Relaxed structures from a DFT study of an N vacancy near the interface of SiO2 on Si3N4

They can include metastable forms and reference structures, such as a clean host or a free molecule. Learned potentials proposed many of the starting structures, and made any amorphous part.

A periodic cell (H11N80O75Si97, charge +1), relaxed in r2SCAN:
263
Lattice="11.3 0 0 0 11.3 0 0.0291 0.0511 25.4063" pbc="T T T"
O 6.281 10.177 0.147
Si 6.842 8.656 0.261
Si 3.184 9.761 0.304
O 10.475 10.633 0.306
O 8.988 5.914 0.382
N 1.776 6.516 0.357
N 10.692 7.906 0.43
Si 9.604 2.315 0.673
O 4.967 5.972 0.819
N 4.158 8.403 0.848
O 11.049 3.023 0.937
N 1.64 9.298 0.868
Si 1.118 2.088 1.055
Si 6.101 4.845 1.085
N 3.749 11.192 1.062
N 8.267 3.149 1.279
Si 3.454 3.89 1.339
Si 5.48 10.963 1.268
Si 9.989 6.659 1.408
N 6.234 1.091 1.604
O 2.514 2.612 1.693
N 5.062 3.564 1.735
N 9.234 0.923 1.819
N 6.589 8.009 1.869
Si 10.588 11.178 1.861
N 11.198 5.58 2.019
Si 1.52 6.197 1.983
Si 7.744 1.644 2.056
N 0.627 0.956 2.215
N 2.715 5.037 2.366
N 7.083 5.326 2.444
Si 4.999 8.482 2.405
Si 1.256 9.237 2.559
Si 5.495 2.207 2.721
Si 8.015 3.935 2.796
N 10.94 9.822 2.841
N 5.167 10.121 2.806
Si 3.719 11.086 2.848
N 9.131 7.14 2.916
H 10.222 9.111 2.936
Si 7.381 6.96 2.96
N 1.475 7.606 3.131
N 7.057 2.586 3.41
Si 10.96 4.675 3.45
N 2.329 10.265 3.453
N 4.272 1.313 3.614
H 3.568 6.995 3.555
N 9.479 3.898 3.717
Si 0.65 1.78 3.815
N 0.854 3.5 3.75
N 4.337 7.604 3.805
Si 2.363 4.3 3.861
H 9.637 1.747 4.029
N 10.434 1.318 4.469
Si 9.64 6.746 4.551
N 6.814 7.387 4.611
N 11.157 6.054 4.674
N 2.416 5.71 4.79
Si 1.337 6.949 4.779
N 1.908 1.242 4.885
N 3.431 3.56 4.968
Si 1.838 10.839 5.004
Si 3.509 1.903 5.085
H 7.414 2.461 5.215
N 8.44 5.56 5.158
Si 5.26 7.128 5.186
Si 9.044 4.013 5.445
N 0.339 10.398 5.644
Si 10.272 0.305 5.778
N 9.248 7.792 5.866
N 8.086 2.697 5.956
Si 3.335 4.974 5.974
N 4.911 5.618 6.034
Si 7.786 6.852 5.957
N 3.16 10.311 6.009
Si 3.427 8.696 6.245
H 10.877 4.989 6.349
N 2.035 7.73 6.338
N 8.919 10.665 6.28
H 5.602 10.675 6.363
N 10.226 4.256 6.612
N 4.991 8.226 6.61
N 4.212 1.584 6.652
Si 9.286 9.076 6.924
Si 4.355 11.198 6.913
N 10.759 0.826 7.304
N 2.392 5.158 7.415
N 6.981 6.577 7.422
Si 0.366 10.609 7.354
Si 5.833 5.239 7.463
Si 7.517 2.478 7.555
N 6.119 3.529 7.67
N 7.659 9.161 7.759
Si 7.982 10.892 7.751
N 6.814 0.867 7.906
Si 2.194 6.798 7.95
Si 6.293 8.136 7.909
N 10.782 9.25 7.936
N 1.661 0.154 8.108
Si 4.72 2.55 8.106
N 0.636 3.127 8.25
Si 10.306 3.782 8.215
Si 0.57 1.46 8.395
N 8.98 2.701 8.508
Si 2.003 4.026 8.642
N 4.248 10.848 8.621
N 3.302 3.045 8.898
N 4.961 5.488 8.887
N 0.789 6.961 8.963
Si 5.689 0.352 9.225
N 8.895 11.144 9.177
Si 0.311 8.582 9.271
N 5.47 8.141 9.449
Si 2.643 10.94 9.397
N 10.283 4.917 9.506
Si 4.204 6.903 9.453
Si 9.438 1.437 9.593
N 5.142 1.836 9.722
H 5.37 4.971 9.659
N 1.818 9.464 9.818
N 11.128 1.23 9.956
H 9.437 4.893 10.059
N 1.744 4.78 10.177
Si 0.318 5.741 10.189
N 6.473 10.6 10.269
Si 3.605 2.255 10.434
N 2.451 0.945 10.64
Si 8.061 11.142 10.668
Si 5.823 9.114 10.847
N 10.967 8.674 10.852
N 8.461 1.541 10.981
H 8.837 7.076 10.98
N 3.884 6.421 11.081
Si 0.68 0.821 11.369
Si 2.935 4.956 11.399
Si 1.249 9.166 11.441
N 3.688 3.418 11.74
Si 10.009 7.543 11.735
N 11.186 6.237 11.814
O 7.021 8.698 11.9
N 4.448 9.155 11.926
N 1.005 10.632 12.247
N 8.709 10.702 12.214
Si 3.786 7.596 12.343
N 2.058 7.959 12.395
Si 9.104 1.116 12.491
N 10.808 1.544 12.587
O 2.212 5.355 12.808
O 5.629 4.707 12.94
Si 1.153 6.577 12.944
Si 7.433 9.889 12.987
N 6.098 11.033 13.021
Si 4.563 3.499 13.28
N 9.636 8.147 13.293
Si 4.615 10.231 13.33
H 10.199 8.967 13.503
O 3.281 11.137 13.531
O 5.451 2.211 13.612
O 8.078 1.579 13.682
N 4.68 7.023 13.765
Si 1.726 10.719 13.797
Si 6.039 5.932 13.92
O 7.491 6.715 13.874
Si 6.539 1.101 13.965
Si 0.136 1.854 14.13
O 1.239 3.026 14.162
O 0.834 6.859 14.517
Si 8.441 7.909 14.506
O 0.904 0.511 14.62
O 3.632 3.716 14.63
N 7.573 9.397 14.634
O 1.57 9.386 14.661
N 4.851 9.524 14.905
O 10.286 2.185 15.193
O 6.222 5.143 15.335
Si 4.529 7.892 15.257
Si 2.266 3.258 15.413
O 6.418 0.485 15.474
Si 1.543 7.991 15.464
Si 6.299 10.148 15.642
O 3.06 7.581 15.839
O 9.149 7.745 15.945
O 2.438 1.839 16.233
O 5.66 7.392 16.33
O 1.535 4.333 16.436
Si 6.356 5.961 16.723
Si 10.253 1.989 16.795
O 10.527 5.781 16.819
O 0.818 8.232 16.876
O 8.753 1.558 17.139
Si 9.329 6.781 17.231
O 0.09 0.949 17.256
O 7.851 6.093 17.335
O 6.162 9.932 17.252
Si 1.697 0.882 17.371
Si 0.229 4.651 17.397
O 1.978 10.561 17.477
O 10.595 3.355 17.554
O 5.483 5.141 17.764
Si 1.216 9.248 18.095
O 4.681 2.803 18.386
Si 7.978 1.788 18.53
O 7.28 3.251 18.591
Si 5.836 10.767 18.614
O 6.846 0.694 18.686
O 2.26 1.572 18.729
O 9.687 7.507 18.652
O 11.093 9.707 18.729
O 4.382 0.168 18.751
Si 5.807 3.914 18.751
O 0.62 5.103 18.886
Si 3.826 1.646 19.134
O 2.092 8.395 19.188
Si 9.982 8.846 19.542
O 9.061 1.497 19.688
O 8.557 9.566 19.778
O 6.027 9.844 19.938
O 5.745 4.622 20.198
O 3.839 6.567 20.214
Si 0.736 4.978 20.491
Si 2.503 7.471 20.474
O 3.914 2.108 20.682
O 1.828 3.809 20.733
O 1.312 6.444 20.932
Si 7.366 9.853 20.856
Si 4.836 5.616 21.093
O 10.609 8.753 21.052
Si 8.964 1.006 21.226
O 10.64 4.565 21.273
Si 3.128 3.247 21.514
O 7.662 11.34 21.483
O 10.235 0.081 21.606
O 2.871 8.465 21.716
O 8.943 2.427 22.014
O 3.981 4.551 21.977
O 5.779 6.542 22.006
O 7.25 8.737 22.03
Si 10.824 9.973 22.131
Si 10.018 3.574 22.441
O 1.101 10.28 22.38
O 2.647 2.479 22.83
Si 6.79 7.431 22.89
O 11.258 2.708 22.993
Si 2.171 9.212 22.952
O 8.083 6.536 23.305
O 10.093 9.479 23.49
Si 1.381 2.968 23.67
O 9.3 4.35 23.684
O 1.423 4.652 23.75
O 1.246 8.152 23.778
O 3.65 6.587 24.016
O 3.204 9.823 24.063
Si 8.314 5.391 24.437
N 6.086 7.816 24.416
Si 2.509 5.542 24.578
H 9.519 1.864 24.715
O 1.469 1.922 24.913
O 6.89 4.816 25.023
Si 4.672 7.206 25.15
Si 9.929 9.305 25.08
O 3.328 4.286 25.199
Si 1.043 8.019 25.368
O 8.42 8.913 25.401

A periodic cell (H11N80O75Si97, charge -3), relaxed in r2SCAN:
263
Lattice="11.3 0 0 0 11.3 0 0.0291 0.0511 25.4063" pbc="T T T"
Si 1.046 7.921 0.001
O 6.319 10.119 0.074
Si 6.884 8.598 0.201
O 9.014 5.901 0.348
Si 3.221 9.693 0.301
O 10.52 10.562 0.298
N 1.791 6.465 0.378
N 10.712 7.846 0.415
Si 9.652 2.225 0.678
O 5.019 5.894 0.738
N 4.214 8.34 0.763
O 11.104 2.933 0.881
N 1.689 9.237 0.893
N 3.794 11.114 1.036
Si 1.172 2.006 1.051
Si 6.138 4.771 1.073
Si 5.532 10.899 1.223
N 8.332 3.081 1.272
Si 3.464 3.852 1.389
Si 10.019 6.596 1.431
N 6.287 1.037 1.53
O 2.563 2.532 1.667
N 5.092 3.498 1.69
N 9.273 0.833 1.791
N 6.675 7.923 1.767
Si 10.644 11.098 1.875
Si 7.786 1.574 2.043
N 11.208 5.491 1.997
Si 1.527 6.154 2.039
N 0.678 0.87 2.187
Si 5.083 8.374 2.325
N 2.708 4.991 2.382
N 7.135 5.252 2.402
Si 1.336 9.126 2.624
Si 5.521 2.13 2.678
N 5.258 10.019 2.719
Si 8.054 3.864 2.802
N 11.008 9.742 2.838
Si 3.794 10.956 2.84
Si 7.413 6.898 2.949
N 9.163 7.091 2.903
H 10.288 9.049 3.014
N 1.528 7.506 3.159
N 7.081 2.507 3.375
N 4.348 1.169 3.53
Si 10.991 4.621 3.485
H 3.459 7.255 3.498
N 2.424 10.156 3.49
N 4.456 7.422 3.582
N 0.887 3.425 3.736
N 9.492 3.824 3.744
Si 0.706 1.702 3.815
Si 2.407 4.281 3.913
H 9.729 1.868 4.134
N 10.464 1.239 4.425
N 6.817 7.35 4.531
N 11.18 5.967 4.635
Si 9.693 6.71 4.569
N 3.615 3.464 4.699
N 1.967 1.129 4.828
Si 3.547 1.829 4.942
N 2.431 5.551 4.98
N 8.462 5.551 5.141
Si 1.419 6.877 5.087
Si 5.197 7.188 5.127
Si 1.94 10.713 5.085
H 7.38 2.462 5.26
Si 9.03 4.005 5.478
N 0.365 10.384 5.659
Si 10.288 0.286 5.784
N 9.254 7.805 5.839
Si 7.767 6.855 5.902
N 8.053 2.702 5.991
N 4.938 5.663 5.97
Si 3.469 4.711 6.138
N 3.119 10.193 6.225
H 10.93 4.898 6.344
N 8.909 10.69 6.305
N 4.182 1.55 6.519
N 5.203 8.323 6.512
Si 3.454 8.462 6.475
N 10.227 4.227 6.64
H 5.566 10.685 6.558
Si 9.288 9.088 6.93
Si 4.285 11.203 7.023
N 10.774 0.833 7.295
Si 5.82 5.305 7.407
N 7.051 6.581 7.419
Si 0.4 10.619 7.367
Si 4.379 3.024 7.495
N 2.251 5.116 7.504
Si 7.435 2.508 7.606
Si 1.617 6.696 7.621
N 6.093 3.585 7.699
Si 6.341 8.164 7.833
N 7.731 9.171 7.815
Si 7.947 10.921 7.802
N 6.783 0.925 8.027
N 3.015 7.693 8.024
N 10.813 9.263 7.953
N 1.632 0.181 8.185
Si 10.301 3.752 8.246
N 0.621 3.106 8.328
Si 0.53 1.455 8.44
N 8.948 2.708 8.513
Si 2.02 3.981 8.725
N 4.865 5.618 8.784
N 4.2 11.062 8.765
N 3.378 2.978 8.948
N 0.598 6.946 9.06
N 8.916 11.168 9.199
Si 4.134 7.073 9.268
Si 0.291 8.602 9.325
Si 5.631 0.552 9.423
N 5.476 8.204 9.39
Si 2.607 11.025 9.495
Si 9.395 1.475 9.61
N 10.236 4.815 9.594
H 5.18 5.065 9.571
H 9.305 5.025 9.921
N 1.748 9.549 9.923
N 11.064 1.25 9.997
Si 0.246 5.701 10.23
N 6.508 10.599 10.243
N 1.656 4.724 10.262
N 5.236 1.711 10.496
Si 3.696 2.264 10.521
N 2.362 1.029 10.732
Si 8.054 11.157 10.661
Si 5.818 9.155 10.777
N 3.732 6.555 10.935
N 10.906 8.726 10.907
N 8.425 1.563 11.001
H 8.806 7.08 11.012
Si 0.663 0.894 11.377
Si 2.884 5.035 11.383
Si 1.162 9.253 11.495
Si 9.984 7.565 11.748
N 3.617 3.525 11.794
N 11.148 6.261 11.866
O 6.961 8.72 11.925
N 4.42 9.216 11.883
Si 3.72 7.669 12.248
N 8.683 10.734 12.244
N 0.895 10.701 12.323
Si 9.064 1.153 12.496
N 2.01 8.068 12.473
N 10.757 1.617 12.621
O 2.237 5.488 12.833
O 5.653 4.742 12.911
Si 1.123 6.651 12.953
Si 7.38 9.934 12.963
N 6.057 11.077 13.045
Si 4.539 3.563 13.251
N 9.622 8.193 13.307
Si 4.568 10.274 13.278
H 10.096 9.085 13.421
O 3.226 11.149 13.565
O 8.041 1.617 13.707
O 5.404 2.288 13.712
N 4.672 7.067 13.693
Si 1.66 10.773 13.824
Si 6.026 5.983 13.865
O 7.489 6.75 13.885
Si 6.492 1.155 13.958
Si 0.109 1.926 14.13
O 1.216 3.099 14.177
O 0.774 6.9 14.54
Si 8.422 7.967 14.491
N 7.544 9.437 14.629
O 0.893 0.605 14.667
O 3.621 3.808 14.652
O 1.462 9.476 14.753
N 4.815 9.556 14.877
O 10.288 2.281 15.231
Si 4.502 7.921 15.18
O 6.201 5.186 15.293
Si 2.265 3.319 15.4
Si 1.508 8.032 15.448
O 6.383 0.526 15.483
Si 6.262 10.186 15.595
O 3.034 7.617 15.775
O 9.12 7.782 15.949
O 2.444 1.899 16.245
O 5.594 7.411 16.311
O 1.508 4.361 16.462
Si 6.311 5.992 16.676
Si 10.26 2.017 16.81
O 10.465 5.767 16.821
O 0.84 8.208 16.911
O 8.77 1.542 17.146
Si 9.286 6.798 17.209
O 6.153 9.944 17.224
Si 1.704 0.904 17.343
O 0.095 0.973 17.273
O 7.798 6.132 17.327
Si 0.201 4.67 17.406
O 1.978 10.578 17.475
O 10.586 3.362 17.621
O 5.467 5.128 17.715
Si 1.233 9.254 18.093
O 4.695 2.78 18.346
Si 7.982 1.778 18.523
O 7.286 3.244 18.557
O 9.67 7.509 18.635
Si 5.844 10.755 18.59
O 4.39 0.152 18.75
O 6.843 0.693 18.692
O 2.272 1.564 18.721
Si 5.809 3.906 18.696
O 11.104 9.71 18.722
O 0.597 5.146 18.889
Si 3.838 1.636 19.111
O 2.105 8.418 19.21
Si 9.988 8.843 19.517
O 9.055 1.489 19.69
O 8.572 9.586 19.737
O 6.047 9.831 19.918
O 5.747 4.608 20.144
O 3.84 6.549 20.176
Si 0.749 4.973 20.488
Si 2.518 7.464 20.478
O 3.939 2.109 20.652
O 1.859 3.81 20.683
Si 7.388 9.828 20.836
O 1.327 6.437 20.934
O 10.604 8.719 21.024
Si 4.85 5.604 21.052
Si 8.992 0.974 21.224
O 10.669 4.531 21.27
Si 3.142 3.24 21.492
O 7.685 11.311 21.479
O 10.263 11.339 21.564
O 2.908 8.423 21.729
O 4.009 4.535 21.937
O 5.817 6.528 21.924
O 8.988 2.389 22.015
O 7.306 8.68 21.973
Si 10.855 9.932 22.113
O 1.138 10.221 22.317
Si 10.069 3.533 22.456
O 2.673 2.459 22.794
Si 6.834 7.375 22.854
O 11.319 2.66 22.963
Si 2.19 9.17 22.969
O 8.106 6.444 23.243
O 10.152 9.45 23.468
Si 1.427 2.929 23.69
O 9.356 4.313 23.678
O 1.453 4.61 23.734
O 1.268 8.127 23.798
O 3.655 6.513 23.987
O 3.215 9.813 24.044
N 6.112 7.759 24.342
Si 8.347 5.342 24.438
Si 2.516 5.497 24.621
H 9.544 1.801 24.706
O 1.528 1.852 24.888
O 6.936 4.733 24.991
Si 4.707 7.137 25.1
Si 9.974 9.244 25.07
O 3.312 4.23 25.228
O 8.442 8.864 25.242

A periodic cell (H11N80O75Si97, charge -2, net moment 1 μB), relaxed in r2SCAN:
263
Lattice="11.3 0 0 0 11.3 0 0.0291 0.0511 25.4063" pbc="T T T"
O 6.298 10.103 0.082
Si 6.868 8.586 0.212
O 8.988 5.89 0.347
Si 3.204 9.678 0.311
O 10.516 10.548 0.303
N 1.776 6.456 0.368
N 10.698 7.835 0.415
Si 9.636 2.213 0.67
O 5.001 5.887 0.753
N 4.194 8.324 0.788
O 11.086 2.918 0.899
N 1.675 9.214 0.91
Si 1.159 1.993 1.041
N 3.773 11.101 1.047
Si 6.124 4.763 1.065
Si 5.513 10.887 1.226
N 8.31 3.065 1.263
Si 3.457 3.839 1.365
Si 10.002 6.582 1.413
N 6.271 1.024 1.524
O 2.548 2.528 1.657
N 5.08 3.488 1.684
N 9.263 0.823 1.792
N 6.65 7.915 1.786
Si 10.633 11.088 1.874
Si 7.772 1.557 2.037
N 11.192 5.472 1.982
Si 1.509 6.129 2.012
N 0.678 0.852 2.184
Si 5.062 8.374 2.344
N 2.703 4.984 2.364
N 7.116 5.241 2.406
Si 1.313 9.119 2.63
Si 5.509 2.119 2.665
N 5.243 10.018 2.733
Si 8.03 3.844 2.79
N 10.991 9.734 2.849
Si 3.777 10.95 2.843
Si 7.404 6.885 2.945
N 9.154 7.073 2.895
H 10.268 9.042 3.014
N 1.483 7.481 3.171
N 7.063 2.491 3.371
Si 10.966 4.565 3.44
N 4.33 1.17 3.526
H 3.485 7.152 3.542
N 2.417 10.13 3.506
N 0.887 3.407 3.727
N 9.471 3.795 3.727
N 4.44 7.464 3.652
Si 0.708 1.68 3.805
Si 2.401 4.274 3.889
H 9.726 1.839 4.103
N 10.466 1.229 4.418
Si 9.665 6.681 4.546
N 6.844 7.354 4.546
N 11.134 5.898 4.612
N 3.6 3.473 4.704
N 1.97 1.118 4.831
Si 3.542 1.833 4.934
N 2.436 5.575 4.94
Si 1.306 6.797 4.95
N 8.447 5.525 5.135
Si 5.249 7.191 5.148
Si 1.937 10.703 5.091
H 7.382 2.426 5.254
Si 9.024 3.976 5.463
N 0.369 10.386 5.666
Si 10.29 0.29 5.784
N 9.282 7.775 5.844
Si 7.792 6.834 5.919
N 8.056 2.673 5.983
N 4.939 5.686 5.987
Si 3.474 4.724 6.117
N 3.129 10.173 6.241
H 10.941 4.851 6.314
N 8.922 10.678 6.304
N 4.174 1.564 6.513
H 5.567 10.708 6.517
N 10.226 4.201 6.618
N 5.267 8.331 6.55
Si 3.577 8.539 6.657
Si 9.317 9.08 6.919
Si 4.303 11.231 7.021
N 10.778 0.851 7.29
Si 5.833 5.292 7.417
N 7.075 6.557 7.434
Si 0.403 10.643 7.371
Si 4.377 3.035 7.488
N 2.251 5.162 7.468
Si 7.442 2.495 7.6
N 6.095 3.575 7.678
Si 1.707 6.749 7.657
N 7.778 9.155 7.83
Si 7.974 10.914 7.811
Si 6.41 8.141 7.883
N 10.827 9.276 7.946
N 6.795 0.91 8.016
N 3.093 7.715 8.108
N 1.646 0.206 8.171
Si 10.299 3.766 8.235
N 0.63 3.135 8.308
Si 0.54 1.482 8.432
N 8.949 2.721 8.515
Si 2.024 4.013 8.708
N 4.893 5.597 8.805
N 4.214 11.053 8.753
N 3.377 3.008 8.935
N 0.627 6.981 9.019
N 8.934 11.179 9.206
Si 4.216 7.05 9.347
Si 0.299 8.635 9.325
Si 5.646 0.55 9.417
N 5.545 8.183 9.428
Si 2.613 11.046 9.489
Si 9.405 1.49 9.614
N 10.245 4.859 9.559
H 5.18 4.996 9.568
H 9.323 5.02 9.936
N 1.752 9.572 9.911
N 11.08 1.279 9.989
N 1.678 4.769 10.237
Si 0.258 5.73 10.211
N 6.525 10.607 10.243
N 5.241 1.732 10.456
Si 3.701 2.281 10.512
N 2.374 1.047 10.718
Si 8.069 11.171 10.672
Si 5.851 9.166 10.809
N 10.918 8.739 10.901
N 8.437 1.578 11.003
N 3.774 6.549 10.972
H 8.812 7.101 11.004
Si 0.671 0.912 11.377
Si 2.893 5.039 11.391
Si 1.178 9.268 11.492
Si 9.987 7.582 11.746
N 3.623 3.531 11.789
N 11.16 6.281 11.843
O 6.994 8.736 11.942
N 4.443 9.221 11.891
N 8.703 10.752 12.25
Si 3.741 7.679 12.275
N 0.915 10.717 12.313
Si 9.077 1.173 12.503
N 2.024 8.072 12.454
N 10.772 1.634 12.616
O 2.231 5.49 12.828
O 5.648 4.756 12.916
Si 1.129 6.664 12.946
Si 7.406 9.953 12.984
N 6.076 11.089 13.046
Si 4.543 3.571 13.258
N 9.628 8.198 13.308
Si 4.588 10.285 13.29
H 10.124 9.074 13.444
O 3.243 11.161 13.556
O 8.051 1.636 13.707
O 5.412 2.294 13.7
N 4.674 7.078 13.711
Si 1.677 10.787 13.821
Si 6.029 5.991 13.879
O 7.488 6.763 13.889
Si 6.504 1.169 13.964
Si 0.118 1.937 14.133
O 1.222 3.111 14.18
O 0.783 6.918 14.53
Si 8.429 7.971 14.499
N 7.561 9.451 14.642
O 0.902 0.613 14.66
O 3.624 3.811 14.65
O 1.481 9.482 14.734
N 4.831 9.568 14.883
O 10.288 2.279 15.227
Si 4.508 7.936 15.2
O 6.203 5.193 15.302
Si 2.269 3.325 15.408
Si 1.513 8.046 15.45
O 6.394 0.538 15.486
Si 6.276 10.199 15.609
O 3.037 7.634 15.787
O 9.13 7.785 15.951
O 2.444 1.903 16.245
O 5.603 7.42 16.321
O 1.517 4.372 16.464
Si 6.318 5.998 16.688
Si 10.258 2.022 16.809
O 10.476 5.775 16.818
O 0.831 8.227 16.903
O 8.766 1.554 17.146
Si 9.295 6.802 17.213
O 6.159 9.954 17.231
Si 1.701 0.911 17.348
O 0.093 0.977 17.267
O 7.807 6.136 17.329
Si 0.206 4.676 17.406
O 1.975 10.585 17.478
O 10.591 3.368 17.614
O 5.472 5.137 17.726
Si 1.224 9.264 18.095
O 4.694 2.788 18.347
Si 7.981 1.784 18.527
O 7.286 3.251 18.57
O 9.676 7.511 18.639
Si 5.841 10.764 18.598
O 4.386 0.16 18.75
O 6.841 0.7 18.697
O 2.268 1.574 18.723
Si 5.808 3.912 18.705
O 11.095 9.72 18.726
O 0.598 5.151 18.891
Si 3.835 1.644 19.111
O 2.091 8.419 19.209
Si 9.985 8.846 19.523
O 9.057 1.486 19.69
O 8.565 9.579 19.75
O 6.038 9.835 19.923
O 5.737 4.61 20.155
O 3.826 6.553 20.178
Si 0.739 4.977 20.49
Si 2.504 7.467 20.477
O 3.935 2.116 20.653
O 1.843 3.809 20.692
Si 7.377 9.83 20.842
O 1.316 6.439 20.942
O 10.605 8.726 21.029
Si 4.833 5.606 21.054
Si 8.979 0.976 21.224
O 10.655 4.536 21.269
Si 3.132 3.242 21.491
O 7.674 11.314 21.483
O 10.25 0.045 21.581
O 2.893 8.428 21.73
O 3.99 4.542 21.944
O 5.793 6.534 21.934
O 8.967 2.394 22.013
O 7.286 8.689 21.988
Si 10.842 9.936 22.119
O 1.123 10.23 22.342
Si 10.051 3.535 22.446
O 2.662 2.456 22.794
Si 6.814 7.378 22.855
O 11.297 2.658 22.958
Si 2.177 9.17 22.97
O 8.089 6.447 23.244
O 10.129 9.442 23.472
Si 1.408 2.923 23.675
O 9.342 4.31 23.678
O 1.434 4.604 23.734
O 1.252 8.124 23.798
O 3.644 6.517 23.992
O 3.202 9.795 24.061
Si 8.328 5.337 24.425
N 6.1 7.748 24.357
Si 2.505 5.49 24.603
H 9.542 1.786 24.7
O 1.504 1.847 24.88
O 6.917 4.729 24.988
Si 4.693 7.13 25.109
Si 9.957 9.236 25.069
O 3.308 4.226 25.21
O 8.43 8.857 25.276
Si 1.058 7.964 25.4
